Relaxed structures from a DFT study of a single Cu adatom on Ta(110) under 1.5% of biaxial tension

They can include metastable forms and reference structures, such as a clean host or a free molecule. Learned potentials proposed many of the starting structures, and made any amorphous part.

A clean slab (Ta64), relaxed in r2SCAN+rVV10 with the first 32 atoms held:
64
Lattice="11.5826 0 0 -3.8609 10.9202 0 0 0 22.5" pbc="T T F"
Ta 0 0 2
Ta 2.896 0 2
Ta 5.791 0 2
Ta 8.687 0 2
Ta -0.965 2.73 2
Ta 1.93 2.73 2
Ta 4.826 2.73 2
Ta 7.722 2.73 2
Ta -1.93 5.46 2
Ta 0.965 5.46 2
Ta 3.861 5.46 2
Ta 6.756 5.46 2
Ta -2.896 8.19 2
Ta 0 8.19 2
Ta 2.896 8.19 2
Ta 5.791 8.19 2
Ta 0.965 1.365 4.329
Ta 3.861 1.365 4.329
Ta 6.756 1.365 4.329
Ta 9.652 1.365 4.329
Ta 0 4.095 4.329
Ta 2.896 4.095 4.329
Ta 5.791 4.095 4.329
Ta 8.687 4.095 4.329
Ta -0.965 6.825 4.329
Ta 1.93 6.825 4.329
Ta 4.826 6.825 4.329
Ta 7.722 6.825 4.329
Ta -1.93 9.555 4.329
Ta 0.965 9.555 4.329
Ta 3.861 9.555 4.329
Ta 6.757 9.555 4.329
Ta 0 0 6.612
Ta 2.896 0 6.612
Ta 5.791 0 6.612
Ta 8.687 0 6.612
Ta -0.965 2.73 6.612
Ta 1.93 2.73 6.612
Ta 4.826 2.73 6.612
Ta 7.722 2.73 6.612
Ta -1.93 5.46 6.612
Ta 0.965 5.46 6.612
Ta 3.861 5.46 6.612
Ta 6.756 5.46 6.612
Ta -2.896 8.19 6.612
Ta 0 8.19 6.612
Ta 2.896 8.19 6.612
Ta 5.791 8.19 6.612
Ta 0.965 1.365 8.798
Ta 3.861 1.365 8.798
Ta 6.756 1.365 8.798
Ta 9.652 1.365 8.798
Ta 0 4.095 8.798
Ta 2.896 4.095 8.798
Ta 5.791 4.095 8.798
Ta 8.687 4.095 8.798
Ta -0.965 6.825 8.798
Ta 1.93 6.825 8.798
Ta 4.826 6.825 8.798
Ta 7.722 6.825 8.798
Ta -1.93 9.555 8.798
Ta 0.965 9.555 8.798
Ta 3.861 9.555 8.798
Ta 6.757 9.555 8.798

A clean slab (Ta64), relaxed in PBEsol with the first 32 atoms held:
64
Lattice="11.5379 0 0 -3.846 10.878 0 0 0 22.4132" pbc="T T F"
Ta 0 0 1.992
Ta 2.885 0 1.992
Ta 5.769 0 1.992
Ta 8.653 0 1.992
Ta -0.961 2.72 1.992
Ta 1.923 2.72 1.992
Ta 4.808 2.72 1.992
Ta 7.692 2.72 1.992
Ta -1.923 5.439 1.992
Ta 0.961 5.439 1.992
Ta 3.846 5.439 1.992
Ta 6.731 5.439 1.992
Ta -2.885 8.159 1.992
Ta 0 8.159 1.992
Ta 2.884 8.159 1.992
Ta 5.769 8.159 1.992
Ta 0.961 1.36 4.313
Ta 3.846 1.36 4.313
Ta 6.731 1.36 4.313
Ta 9.615 1.36 4.313
Ta 0 4.079 4.313
Ta 2.885 4.079 4.313
Ta 5.769 4.079 4.313
Ta 8.653 4.079 4.313
Ta -0.962 6.799 4.313
Ta 1.923 6.799 4.313
Ta 4.808 6.799 4.313
Ta 7.692 6.799 4.313
Ta -1.923 9.518 4.313
Ta 0.962 9.518 4.313
Ta 3.846 9.518 4.313
Ta 6.73 9.518 4.313
Ta 0 0 6.584
Ta 2.885 0 6.584
Ta 5.769 0 6.584
Ta 8.653 0 6.584
Ta -0.961 2.72 6.584
Ta 1.923 2.72 6.584
Ta 4.808 2.72 6.584
Ta 7.692 2.72 6.584
Ta -1.923 5.439 6.584
Ta 0.961 5.439 6.584
Ta 3.846 5.439 6.584
Ta 6.731 5.439 6.584
Ta -2.885 8.159 6.584
Ta 0 8.159 6.584
Ta 2.884 8.159 6.584
Ta 5.769 8.159 6.584
Ta 0.961 1.36 8.762
Ta 3.846 1.36 8.762
Ta 6.731 1.36 8.762
Ta 9.615 1.36 8.762
Ta 0 4.079 8.762
Ta 2.885 4.079 8.762
Ta 5.769 4.079 8.762
Ta 8.653 4.079 8.762
Ta -0.962 6.799 8.762
Ta 1.923 6.799 8.762
Ta 4.808 6.799 8.762
Ta 7.692 6.799 8.762
Ta -1.923 9.518 8.762
Ta 0.962 9.518 8.762
Ta 3.846 9.518 8.762
Ta 6.73 9.518 8.762

A clean slab (Ta64), relaxed in RPBE with the first 32 atoms held:
64
Lattice="11.7408 0 0 -3.9136 11.0694 0 0 0 22.8073" pbc="T T F"
Ta 0 0 2.027
Ta 2.935 0 2.027
Ta 5.87 0 2.027
Ta 8.806 0 2.027
Ta -0.978 2.767 2.027
Ta 1.957 2.767 2.027
Ta 4.892 2.767 2.027
Ta 7.827 2.767 2.027
Ta -1.957 5.535 2.027
Ta 0.978 5.535 2.027
Ta 3.914 5.535 2.027
Ta 6.849 5.535 2.027
Ta -2.935 8.302 2.027
Ta 0 8.302 2.027
Ta 2.935 8.302 2.027
Ta 5.87 8.302 2.027
Ta 0.978 1.384 4.388
Ta 3.914 1.384 4.388
Ta 6.849 1.384 4.388
Ta 9.784 1.384 4.388
Ta 0 4.151 4.388
Ta 2.935 4.151 4.388
Ta 5.87 4.151 4.388
Ta 8.806 4.151 4.388
Ta -0.978 6.918 4.388
Ta 1.957 6.918 4.388
Ta 4.892 6.918 4.388
Ta 7.827 6.918 4.388
Ta -1.957 9.686 4.388
Ta 0.978 9.686 4.388
Ta 3.914 9.686 4.388
Ta 6.849 9.686 4.388
Ta 0 0 6.704
Ta 2.935 0 6.704
Ta 5.87 0 6.704
Ta 8.806 0 6.704
Ta -0.978 2.767 6.704
Ta 1.957 2.767 6.704
Ta 4.892 2.767 6.704
Ta 7.827 2.767 6.704
Ta -1.957 5.535 6.704
Ta 0.978 5.535 6.704
Ta 3.914 5.535 6.704
Ta 6.849 5.535 6.704
Ta -2.935 8.302 6.704
Ta 0 8.302 6.704
Ta 2.935 8.302 6.704
Ta 5.87 8.302 6.704
Ta 0.978 1.384 8.911
Ta 3.914 1.384 8.911
Ta 6.849 1.384 8.911
Ta 9.784 1.384 8.911
Ta 0 4.151 8.911
Ta 2.935 4.151 8.911
Ta 5.87 4.151 8.911
Ta 8.806 4.151 8.911
Ta -0.978 6.918 8.911
Ta 1.957 6.918 8.911
Ta 4.892 6.918 8.911
Ta 7.827 6.918 8.911
Ta -1.957 9.686 8.911
Ta 0.978 9.686 8.911
Ta 3.914 9.686 8.911
Ta 6.849 9.686 8.911
